Relaxed structures: P-4m2 AlGaAs2(100) [zincblende (110)] on Ibam Na3AgO2(112)

3 cells of AlGaAs2(100) on 1 of Na3AgO2(112), with [011] along [11-1]; the film is strained by +3.7% and −3.6% in the plane and +0.2% along its normal. The learned potential PET-MAD placed the film on the substrate, for up to three pairs of terminations. DFT then relaxed up to 6 Å on each side of the interface, with the rest of the substrate held and the rest of the film rigid, and the same atoms of each slab alone.

The interface (18 Ag, 18 Al, 36 As, 18 Ga, 54 Na and 36 O atoms), relaxed in r2SCAN+rVV10:
180
Lattice="6.6942 0 0 -0.1982 10.1508 0 0 0 60.48" pbc="T T F"
Na 0.144 3.982 6.935
O 0.188 6.02 7.831
Na 4.751 6.82 7.958
O 5.935 2.671 8.409
Ag 5.578 0.669 8.589
Na 3.743 3.132 8.749
Ag 2.024 5.694 8.661
Na 0.311 8.139 8.689
O 4.835 8.867 9.031
Na 2.734 9.988 9.338
Na 5.984 4.714 9.466
O 3.821 5.395 9.638
O 2.609 1.895 10.279
Na 0.423 2.441 10.387
Na 3.6 7.61 10.493
O 1.476 8.572 10.744
Ag 4.4 1.52 11.225
Na 2.579 4.045 11.211
Ag 0.891 6.603 11.169
Na 5.87 9.151 11.159
O 0.3 4.639 11.546
Na 1.644 0.504 11.842
Na 4.838 5.595 11.83
O 6.17 1.129 12.21
O 4.555 7.776 12.635
Na 5.804 3.337 13.016
Na 2.357 8.412 13.016
O 3.664 4.303 13.316
Ag 3.087 2.33 13.665
Na 1.364 4.867 13.665
Ag 6.335 7.405 13.665
Na 4.612 9.943 13.665
O 2.51 0.356 14.014
Na 0.37 1.323 14.313
Na 3.618 6.398 14.313
O 1.417 7.03 14.691
O 0.041 3.518 15.134
Na 4.534 4.149 15.512
Na 1.087 9.225 15.512
O 5.84 0.04 15.812
Na 3.54 0.605 16.16
Ag 1.817 3.142 16.16
Na 0.094 5.68 16.16
Ag 5.065 8.218 16.16
O 4.488 6.245 16.509
Na 5.794 2.135 16.809
Na 2.348 7.211 16.809
O 3.593 2.767 17.186
O 2.018 9.406 17.63
Na 3.263 4.962 18.007
Na -0.183 10.038 18.007
O 1.124 5.928 18.307
Na 2.27 1.418 18.656
Ag 0.547 3.955 18.656
Na 5.518 6.493 18.656
Ag 3.795 9.031 18.656
O -0.031 1.982 19.005
Na 4.524 2.948 19.305
Na 1.078 8.024 19.305
O 5.571 8.655 19.682
O 4.194 5.143 20.126
Na 5.439 0.7 20.503
Na 1.993 5.775 20.503
O 3.3 1.666 20.803
Na 1 2.23 21.152
Ag 5.971 4.768 21.152
Na 4.247 7.306 21.152
Ag 2.524 9.844 21.152
O 1.947 7.87 21.501
Na 3.254 3.761 21.801
Na 6.502 8.836 21.801
O 1.052 4.393 22.178
O 6.37 0.881 22.622
Na 4.169 1.513 22.999
Na 0.723 6.588 22.999
O 5.278 7.554 23.299
Ag 1.452 0.506 23.648
Na 6.423 3.043 23.648
Ag 4.7 5.581 23.648
Na 2.977 8.119 23.648
O 4.123 3.608 23.997
Na 1.976 4.58 24.336
Na 5.242 9.662 24.329
O 3.225 0.114 24.672
O 1.637 6.761 25.146
Na 2.869 2.331 25.451
Na 6.16 7.411 25.467
O 0.771 3.307 25.885
Na 5.189 3.868 26.055
Ag 3.42 6.4 26.128
Ag 0.191 1.342 26.193
Na 1.752 8.874 26.155
O 6.157 9.505 26.581
Na 4.154 0.297 26.829
Na 0.724 5.408 26.915
O 5.238 6.003 27.022
O 3.833 2.611 27.409
Na 5.024 8.009 28.058
O 2.86 9.042 28.235
Na 1.839 2.867 28.259
Na 4.051 4.764 28.482
Na 0.72 9.99 28.519
Ag 5.323 2.146 28.666
Ag 2.297 7.195 29.01
O 2.052 5.156 29.648
O 0.356 1.884 29.725
Na 3.377 10.068 30.14
Na 0.146 4.134 30.229
Al 2.788 4.931 31.231
As 5.02 5.881 31.241
As 0.638 9.121 31.239
Al 0.82 1.455 31.342
As 3.051 2.465 31.281
Al 5.316 8.121 31.93
Ga 4.003 1.715 33.334
As 6.291 2.47 33.272
Ga 6.088 4.971 33.317
As 1.676 5.806 33.272
Ga 1.609 8.268 33.342
As 3.816 9.315 33.367
Al 0.63 1.599 35.314
Al 2.758 4.96 35.312
As 5.012 5.853 35.334
As 0.511 9.241 35.322
As 2.879 2.481 35.359
Al 4.956 8.343 35.353
Ga 3.966 1.589 37.337
As 6.22 2.47 37.337
Ga 6.132 4.973 37.337
As 1.691 5.854 37.337
Ga 1.603 8.356 37.337
As 3.856 9.238 37.337
Al 0.62 1.589 39.339
As 2.859 2.484 39.339
Al 2.785 4.973 39.339
As 5.024 5.868 39.339
Al 4.951 8.357 39.339
As 0.495 9.252 39.339
Ga 3.966 1.589 41.342
As 6.22 2.47 41.342
Ga 6.132 4.973 41.342
As 1.691 5.854 41.342
Ga 1.603 8.356 41.342
As 3.856 9.238 41.342
Al 0.62 1.589 43.344
As 2.859 2.484 43.344
Al 2.785 4.973 43.344
As 5.024 5.868 43.344
Al 4.951 8.357 43.344
As 0.495 9.252 43.344
Ga 3.966 1.589 45.347
As 6.22 2.47 45.347
Ga 6.132 4.973 45.347
As 1.691 5.854 45.347
Ga 1.603 8.356 45.347
As 3.856 9.238 45.347
Al 0.62 1.589 47.349
As 2.859 2.484 47.349
Al 2.785 4.973 47.349
As 5.024 5.868 47.349
Al 4.951 8.357 47.349
As 0.495 9.252 47.349
Ga 3.984 1.588 49.33
Ga 6.149 4.971 49.33
Ga 1.621 8.355 49.33
As 6.246 2.468 49.371
As 1.717 5.852 49.371
As 3.883 9.236 49.371
As 2.861 2.498 51.329
As 5.027 5.881 51.329
As 0.498 9.265 51.329
Al 0.617 1.609 51.447
Al 2.782 4.992 51.447
Al 4.947 8.376 51.447
Ga 4.321 1.354 52.887
Ga 6.486 4.737 52.887
Ga 1.957 8.121 52.887
As 6.37 2.404 53.587
As 1.841 5.788 53.587
As 4.006 9.171 53.587

The strained slab of P-4m2 AlGaAs2(100) [zincblende (110)] alone (18 Al, 36 As and 18 Ga atoms), relaxed in r2SCAN+rVV10:
72
Lattice="6.6942 0 0 -0.1982 10.1508 0 0 0 35.84" pbc="T T F"
As 3.043 2.395 6.669
As 5.209 5.778 6.669
As 0.68 9.162 6.669
Al 0.982 1.354 7.333
Al 3.147 4.738 7.333
Al 5.313 8.121 7.333
Ga 3.964 1.599 8.823
Ga 6.129 4.983 8.823
Ga 1.601 8.367 8.823
As 6.227 2.479 8.912
As 1.698 5.863 8.912
As 3.863 9.247 8.912
Al 0.63 1.568 10.925
As 2.887 2.455 10.89
Al 2.795 4.952 10.925
As 5.053 5.839 10.89
Al 4.96 8.336 10.925
As 0.524 9.223 10.89
Ga 3.974 1.587 12.914
As 6.228 2.468 12.914
Ga 6.14 4.971 12.914
As 1.699 5.852 12.914
Ga 1.611 8.354 12.914
As 3.864 9.236 12.914
Al 0.628 1.587 14.916
As 2.867 2.482 14.916
Al 2.793 4.971 14.916
As 5.032 5.866 14.916
Al 4.959 8.354 14.916
As 0.504 9.25 14.916
Ga 3.974 1.587 16.919
As 6.228 2.468 16.919
Ga 6.14 4.971 16.919
As 1.699 5.852 16.919
Ga 1.611 8.354 16.919
As 3.864 9.236 16.919
Al 0.628 1.587 18.921
As 2.867 2.482 18.921
Al 2.793 4.971 18.921
As 5.032 5.866 18.921
Al 4.959 8.354 18.921
As 0.504 9.25 18.921
Ga 3.974 1.587 20.924
As 6.228 2.468 20.924
Ga 6.14 4.971 20.924
As 1.699 5.852 20.924
Ga 1.611 8.354 20.924
As 3.864 9.236 20.924
Al 0.628 1.587 22.926
As 2.867 2.482 22.926
Al 2.793 4.971 22.926
As 5.032 5.866 22.926
Al 4.959 8.354 22.926
As 0.504 9.25 22.926
Ga 3.992 1.586 24.907
As 6.254 2.466 24.948
Ga 6.157 4.969 24.907
As 1.725 5.85 24.948
Ga 1.629 8.353 24.907
As 3.891 9.233 24.948
As 2.869 2.496 26.906
As 5.035 5.88 26.906
As 0.506 9.263 26.906
Al 0.625 1.607 27.024
Al 2.79 4.99 27.024
Al 4.955 8.374 27.024
Ga 4.329 1.352 28.464
Ga 6.494 4.735 28.464
Ga 1.965 8.119 28.464
As 6.378 2.402 29.164
As 1.849 5.786 29.164
As 4.015 9.169 29.164

The interface (18 Ag, 18 Al, 36 As, 18 Ga, 54 Na and 36 O atoms), relaxed in r2SCAN+rVV10:
180
Lattice="6.6942 0 0 -0.1982 10.1508 0 0 0 60.48" pbc="T T F"
Na 0.144 3.982 6.927
O 0.188 6.02 7.823
Na 4.751 6.82 7.95
O 5.935 2.671 8.401
Ag 5.578 0.669 8.581
Na 3.743 3.132 8.741
Ag 2.024 5.694 8.653
Na 0.311 8.139 8.681
O 4.835 8.867 9.023
Na 2.734 9.988 9.33
Na 5.984 4.714 9.458
O 3.821 5.395 9.63
O 2.609 1.895 10.271
Na 0.423 2.441 10.379
Na 3.6 7.61 10.485
O 1.476 8.572 10.736
Ag 4.4 1.52 11.216
Na 2.579 4.045 11.203
Ag 0.891 6.603 11.161
Na 5.87 9.151 11.151
O 0.3 4.639 11.538
Na 1.644 0.504 11.834
Na 4.838 5.595 11.822
O 6.17 1.129 12.202
O 4.555 7.776 12.627
Na 5.804 3.337 13.008
Na 2.357 8.412 13.008
O 3.664 4.303 13.308
Ag 3.087 2.33 13.657
Na 1.364 4.867 13.657
Ag 6.335 7.405 13.657
Na 4.612 9.943 13.657
O 2.51 0.356 14.005
Na 0.37 1.323 14.305
Na 3.618 6.398 14.305
O 1.417 7.03 14.683
O 0.041 3.518 15.126
Na 4.534 4.149 15.504
Na 1.087 9.225 15.504
O 5.84 0.04 15.803
Na 3.54 0.605 16.152
Ag 1.817 3.142 16.152
Na 0.094 5.68 16.152
Ag 5.065 8.218 16.152
O 4.488 6.245 16.501
Na 5.794 2.135 16.801
Na 2.348 7.211 16.801
O 3.593 2.767 17.178
O 2.018 9.406 17.622
Na 3.263 4.962 17.999
Na -0.183 10.038 17.999
O 1.124 5.928 18.299
Na 2.27 1.418 18.648
Ag 0.547 3.955 18.648
Na 5.518 6.493 18.648
Ag 3.795 9.031 18.648
O -0.031 1.982 18.997
Na 4.524 2.948 19.297
Na 1.078 8.024 19.297
O 5.571 8.655 19.674
O 4.194 5.143 20.118
Na 5.439 0.7 20.495
Na 1.993 5.775 20.495
O 3.3 1.666 20.795
Na 1 2.23 21.144
Ag 5.971 4.768 21.144
Na 4.247 7.306 21.144
Ag 2.524 9.844 21.144
O 1.947 7.87 21.493
Na 3.254 3.761 21.793
Na 6.502 8.836 21.793
O 1.052 4.393 22.17
O 6.37 0.881 22.613
Na 4.169 1.513 22.991
Na 0.723 6.588 22.991
O 5.278 7.554 23.291
Ag 1.452 0.506 23.64
Na 6.423 3.043 23.64
Ag 4.7 5.581 23.64
Na 2.977 8.119 23.64
O 4.123 3.608 23.988
Na 1.977 4.583 24.328
Na 5.244 9.662 24.32
O 3.226 0.114 24.666
O 1.637 6.762 25.141
Na 2.872 2.331 25.443
Na 6.16 7.407 25.458
O 0.775 3.31 25.879
Na 5.191 3.874 26.048
Ag 3.42 6.4 26.123
Na 1.749 8.877 26.147
Ag 0.193 1.345 26.182
O 6.157 9.507 26.574
Na 4.157 0.302 26.816
Na 0.725 5.411 26.919
O 5.238 6.006 27.023
O 3.841 2.61 27.404
Na 5.029 8.019 28.036
Na 1.843 2.89 28.228
O 2.859 9.053 28.232
Na 4.054 4.766 28.49
Na 0.727 10.017 28.512
Ag 5.337 2.151 28.653
Ag 2.3 7.197 28.974
O 2.039 5.174 29.592
O 0.38 1.883 29.68
Na 3.409 10.091 30.099
Na 0.198 4.103 30.236
As 5.036 5.867 31.237
As 0.6 9.1 31.228
As 3.063 2.453 31.271
Ga 2.799 4.926 31.29
Ga 0.836 1.432 31.416
Ga 5.25 8.131 31.91
Al 3.982 1.691 33.331
As 6.256 2.483 33.293
Al 6.059 4.978 33.318
As 1.639 5.824 33.293
Al 1.572 8.287 33.323
As 3.782 9.31 33.387
Ga 0.62 1.619 35.323
Ga 2.743 4.973 35.317
As 5.002 5.859 35.342
As 0.507 9.255 35.324
As 2.875 2.49 35.359
Ga 4.956 8.349 35.373
Al 3.953 1.589 37.339
As 6.192 2.484 37.34
Al 6.118 4.973 37.339
As 1.663 5.868 37.34
Al 1.589 8.356 37.339
As 3.828 9.251 37.34
Ga 0.605 1.589 39.343
As 2.858 2.47 39.342
Ga 2.77 4.972 39.343
As 5.024 5.854 39.342
Ga 4.935 8.356 39.343
As 0.495 9.237 39.342
Al 3.953 1.589 41.344
As 6.192 2.484 41.345
Al 6.118 4.973 41.344
As 1.663 5.868 41.345
Al 1.589 8.356 41.344
As 3.828 9.251 41.345
Ga 0.605 1.589 43.348
As 2.858 2.47 43.347
Ga 2.77 4.972 43.348
As 5.024 5.854 43.347
Ga 4.935 8.356 43.348
As 0.495 9.237 43.347
Al 3.953 1.589 45.35
As 6.192 2.484 45.35
Al 6.118 4.973 45.35
As 1.663 5.868 45.35
Al 1.589 8.356 45.35
As 3.828 9.251 45.35
Ga 0.605 1.589 47.353
As 2.858 2.47 47.352
Ga 2.77 4.972 47.353
As 5.024 5.854 47.352
Ga 4.935 8.356 47.353
As 0.495 9.237 47.352
Al 3.954 1.57 49.341
Al 6.12 4.954 49.341
Al 1.591 8.337 49.341
As 6.204 2.46 49.367
As 1.675 5.843 49.367
As 3.841 9.227 49.367
As 2.856 2.486 51.344
As 5.021 5.87 51.344
As 0.493 9.253 51.344
Ga 0.597 1.607 51.437
Ga 2.762 4.99 51.437
Ga 4.927 8.374 51.437
Al 4.314 1.37 52.924
Al 6.479 4.753 52.924
Al 1.95 8.137 52.924
As 6.374 2.41 53.589
As 1.845 5.793 53.589
As 4.011 9.177 53.589

The strained slab of P-4m2 AlGaAs2(100) [zincblende (110)] alone (18 Al, 36 As and 18 Ga atoms), relaxed in r2SCAN+rVV10:
72
Lattice="6.6942 0 0 -0.1982 10.1508 0 0 0 35.84" pbc="T T F"
As 2.996 2.393 6.678
As 5.162 5.777 6.677
As 0.633 9.16 6.678
Ga 0.943 1.346 7.37
Ga 3.108 4.731 7.369
Ga 5.273 8.114 7.369
Al 3.941 1.6 8.816
Al 6.106 4.984 8.816
Al 1.577 8.367 8.817
As 6.191 2.491 8.929
As 1.661 5.875 8.929
As 3.827 9.258 8.93
Ga 0.616 1.579 10.933
As 2.877 2.462 10.885
Ga 2.781 4.963 10.933
As 5.043 5.846 10.885
Ga 4.947 8.346 10.933
As 0.513 9.23 10.886
Al 3.953 1.586 12.911
As 6.192 2.481 12.911
Al 6.118 4.97 12.911
As 1.663 5.865 12.911
Al 1.59 8.353 12.911
As 3.829 9.248 12.911
Ga 0.605 1.586 14.914
As 2.859 2.467 14.913
Ga 2.771 4.969 14.914
As 5.024 5.851 14.913
Ga 4.936 8.353 14.914
As 0.495 9.234 14.913
Al 3.953 1.586 16.916
As 6.192 2.481 16.916
Al 6.118 4.97 16.916
As 1.663 5.865 16.916
Al 1.59 8.353 16.916
As 3.829 9.248 16.916
Ga 0.605 1.586 18.919
As 2.859 2.467 18.919
Ga 2.771 4.969 18.919
As 5.024 5.851 18.919
Ga 4.936 8.353 18.919
As 0.495 9.234 18.919
Al 3.953 1.586 20.921
As 6.192 2.481 20.921
Al 6.118 4.97 20.921
As 1.663 5.865 20.921
Al 1.59 8.353 20.921
As 3.829 9.248 20.921
Ga 0.605 1.586 22.924
As 2.859 2.467 22.924
Ga 2.771 4.969 22.924
As 5.024 5.851 22.924
Ga 4.936 8.353 22.924
As 0.495 9.234 22.924
Al 3.955 1.567 24.912
As 6.205 2.457 24.939
Al 6.12 4.951 24.912
As 1.676 5.84 24.939
Al 1.591 8.334 24.912
As 3.841 9.224 24.939
As 2.857 2.483 26.915
As 5.022 5.867 26.915
As 0.493 9.25 26.915
Ga 0.597 1.603 27.008
Ga 2.763 4.987 27.008
Ga 4.928 8.371 27.008
Al 4.314 1.367 28.495
Al 6.479 4.75 28.495
Al 1.951 8.134 28.495
As 6.375 2.407 29.16
As 1.846 5.79 29.16
As 4.011 9.174 29.16
